Relaxed structures: Cmcm BaPd(010) on Fm-3m YH2(111)

7 cells of BaPd(010) on 12 of YH2(111), with [201] along [2-31]; the film is strained by +1.2% and −2.5% in the plane and +0.8% along its normal. The learned potential PET-MAD placed the film on the substrate, for up to three pairs of terminations. DFT then relaxed up to 6 Å on each side of the interface, with the rest of the substrate held and the rest of the film rigid, and the same atoms of each slab alone.

The interface (28 Ba, 96 H, 28 Pd and 48 Y atoms), relaxed in r2SCAN+rVV10:
200
Lattice="-1.8355 9.5376 0 -14.6841 0 0 0 0 35.84" pbc="T T F"
H -14.691 2.123 6.777
H -11.02 2.123 6.777
H -7.349 2.123 6.777
H -3.678 2.123 6.777
H -12.856 5.302 6.777
H -9.185 5.302 6.777
H -5.514 5.302 6.777
H -1.843 5.302 6.777
H -14.691 8.481 6.777
H -11.02 8.481 6.777
H -7.349 8.481 6.777
H -3.678 8.481 6.777
Y -12.857 3.175 7.706
Y -9.186 3.175 7.706
Y -5.515 3.175 7.706
Y -1.844 3.175 7.706
Y -14.693 6.354 7.706
Y -11.022 6.354 7.706
Y -7.351 6.354 7.706
Y -3.68 6.354 7.706
Y -12.857 9.533 7.706
Y -9.186 9.533 7.706
Y -5.515 9.533 7.706
Y -1.844 9.533 7.706
H -12.863 1.056 8.387
H -9.192 1.056 8.387
H -5.521 1.056 8.387
H -1.85 1.056 8.387
H -14.698 4.236 8.387
H -11.027 4.236 8.387
H -7.356 4.236 8.387
H -3.685 4.236 8.387
H -12.863 7.415 8.387
H -9.192 7.415 8.387
H -5.521 7.415 8.387
H -1.85 7.415 8.387
H -12.857 3.178 9.901
H -9.186 3.178 9.901
H -5.515 3.178 9.901
H -1.844 3.178 9.901
H -14.693 6.357 9.901
H -11.022 6.357 9.901
H -7.351 6.357 9.901
H -3.68 6.357 9.901
H -12.857 9.536 9.901
H -9.186 9.536 9.901
H -5.515 9.536 9.901
H -1.844 9.536 9.901
Y -12.857 1.057 10.674
Y -9.186 1.057 10.674
Y -5.515 1.057 10.674
Y -1.844 1.057 10.674
Y -14.693 4.236 10.674
Y -11.022 4.236 10.674
Y -7.351 4.236 10.674
Y -3.68 4.236 10.674
Y -12.857 7.415 10.674
Y -9.186 7.415 10.674
Y -5.515 7.415 10.674
Y -1.844 7.415 10.674
H -14.692 2.118 11.417
H -11.021 2.118 11.417
H -7.35 2.118 11.417
H -3.679 2.118 11.417
H -12.856 5.298 11.417
H -9.185 5.298 11.417
H -5.514 5.298 11.417
H -1.843 5.298 11.417
H -14.692 8.477 11.417
H -11.021 8.477 11.417
H -7.35 8.477 11.417
H -3.679 8.477 11.417
H -12.838 1.066 12.907
H -9.182 1.065 12.9
H -5.526 1.051 12.889
H -1.841 1.055 12.896
H -14.702 4.229 12.89
H -11.012 4.237 12.901
H -7.333 4.247 12.907
H -3.682 4.239 12.895
H -12.865 7.412 12.891
H -9.191 7.409 12.892
H -5.499 7.421 12.903
H -1.831 7.426 12.904
Y -3.697 2.108 13.629
Y -12.869 5.28 13.633
Y -1.857 5.305 13.645
Y -11.039 8.476 13.635
Y -7.353 8.458 13.638
Y -14.683 2.102 13.653
Y -11.004 2.125 13.688
Y -7.355 2.131 13.659
Y -9.171 5.287 13.667
Y -5.501 5.31 13.682
Y -14.686 8.491 13.672
Y -3.66 8.474 13.678
H -1.855 3.169 14.34
H -11.015 0.008 14.443
H -12.857 3.171 14.419
H -5.517 3.183 14.41
H -11.031 6.346 14.351
H -14.7 6.356 14.378
H -7.344 6.354 14.442
H -9.197 9.531 14.351
H -5.519 9.526 14.374
H -14.68 0.003 14.463
H -9.173 3.187 14.473
H -3.668 6.368 14.464
H -14.698 2.112 15.921
H -7.35 2.123 15.929
H -3.711 2.088 15.876
H -12.888 5.269 15.883
H -1.86 5.287 15.902
H -11.046 8.453 15.886
H -7.371 8.457 15.894
H -10.991 2.142 15.992
H -9.176 5.302 15.951
H -5.486 5.322 15.979
H -14.676 8.495 15.957
H -3.655 8.492 15.974
Y -1.886 3.149 16.473
Y -14.694 6.324 16.529
Y -11.07 6.34 16.487
Y -9.207 9.502 16.489
Y -5.558 9.535 16.518
Y -12.89 3.199 16.591
Y -5.49 3.152 16.582
Y -7.355 6.392 16.632
Y -12.812 9.525 16.64
Y -14.672 0.04 16.676
Y -9.143 3.209 16.699
Y -3.629 6.369 16.68
H -5.611 1.009 17.42
H -14.82 4.192 17.405
H -12.905 7.378 17.449
H -9.305 7.38 17.425
H -1.934 1.044 17.469
H -12.751 1.103 17.51
H -9.088 1.068 17.494
H -3.652 4.215 17.48
H -11.042 4.257 17.519
H -7.219 4.287 17.489
H -5.465 7.456 17.526
H -1.716 7.456 17.486
Ba -7.231 0.91 19.925
Ba -1.432 3.618 19.924
Ba -10.361 6.332 19.94
Ba -14.816 7.705 19.929
Ba -4.594 9.049 19.946
Ba -11.666 2.232 19.958
Ba -5.893 4.967 19.951
Pd -14.57 0.85 20.799
Pd -8.803 3.598 20.796
Pd -13.27 4.952 20.829
Pd -3.036 6.348 20.797
Pd -7.497 7.66 20.827
Pd -11.96 9.072 20.834
Pd -4.357 2.252 20.863
Pd -12.359 0.192 22.415
Pd -2.107 1.559 22.408
Pd -6.596 2.919 22.408
Pd -11.03 4.286 22.418
Pd -15.502 5.644 22.39
Pd -5.264 7.008 22.419
Pd -9.725 8.37 22.396
Ba -5.007 0.192 23.225
Ba -9.464 1.559 23.234
Ba -13.922 2.916 23.223
Ba -3.688 4.289 23.23
Ba -8.155 5.64 23.227
Ba -12.61 7.006 23.228
Ba -2.386 8.366 23.225
Ba -12.35 0.192 25.836
Ba -2.123 1.555 25.836
Ba -6.581 2.917 25.836
Ba -11.039 4.28 25.836
Ba -15.496 5.642 25.836
Ba -5.27 7.005 25.836
Ba -9.727 8.367 25.836
Pd -5.002 0.2 26.679
Pd -9.46 1.562 26.679
Pd -13.917 2.925 26.679
Pd -3.691 4.287 26.679
Pd -8.149 5.65 26.679
Pd -12.606 7.012 26.679
Pd -2.38 8.375 26.679
Pd -7.23 0.871 28.182
Pd -11.688 2.234 28.182
Pd -1.462 3.596 28.182
Pd -5.919 4.959 28.182
Pd -10.377 6.321 28.182
Pd -14.835 7.684 28.182
Pd -4.608 9.046 28.182
Ba -14.57 0.874 29.174
Ba -4.343 2.237 29.174
Ba -8.801 3.599 29.174
Ba -13.258 4.962 29.174
Ba -3.032 6.324 29.174
Ba -7.49 7.687 29.174
Ba -11.947 9.049 29.174

The strained slab of Cmcm BaPd(010) alone (28 Ba and 28 Pd atoms), relaxed in r2SCAN+rVV10:
56
Lattice="-1.8355 9.5376 0 -14.6841 0 0 0 0 22.4" pbc="T T F"
Ba -7.277 0.861 6.575
Ba -11.73 2.22 6.572
Ba -1.506 3.588 6.575
Ba -5.966 4.948 6.572
Ba -10.421 6.306 6.574
Ba -14.88 7.676 6.575
Ba -4.651 9.033 6.574
Pd -14.626 0.856 7.559
Pd -4.407 2.223 7.559
Pd -8.862 3.585 7.558
Pd -13.319 4.946 7.558
Pd -3.094 6.311 7.56
Pd -7.548 7.668 7.561
Pd -12.011 9.038 7.559
Pd -12.398 0.183 9.077
Pd -2.174 1.546 9.06
Pd -6.636 2.91 9.07
Pd -11.087 4.27 9.068
Pd -15.546 5.633 9.067
Pd -5.319 6.996 9.073
Pd -9.778 8.358 9.062
Ba -5.054 0.178 9.9
Ba -9.511 1.54 9.905
Ba -13.97 2.903 9.902
Ba -3.743 4.264 9.902
Ba -8.201 5.628 9.903
Ba -12.657 6.988 9.902
Ba -2.433 8.351 9.905
Ba -12.399 0.174 12.49
Ba -2.173 1.537 12.49
Ba -6.63 2.899 12.49
Ba -11.088 4.262 12.49
Ba -15.546 5.625 12.49
Ba -5.319 6.987 12.49
Ba -9.777 8.35 12.49
Pd -5.051 0.182 13.333
Pd -9.509 1.544 13.333
Pd -13.967 2.907 13.333
Pd -3.74 4.269 13.333
Pd -8.198 5.632 13.333
Pd -12.656 6.995 13.333
Pd -2.429 8.357 13.333
Pd -7.28 0.854 14.836
Pd -11.738 2.216 14.836
Pd -1.511 3.579 14.836
Pd -5.969 4.941 14.836
Pd -10.427 6.304 14.836
Pd -14.884 7.666 14.836
Pd -4.658 9.029 14.836
Ba -14.619 0.857 15.828
Ba -4.393 2.219 15.828
Ba -8.85 3.582 15.828
Ba -13.308 4.944 15.828
Ba -3.082 6.307 15.828
Ba -7.539 7.669 15.828
Ba -11.997 9.032 15.828
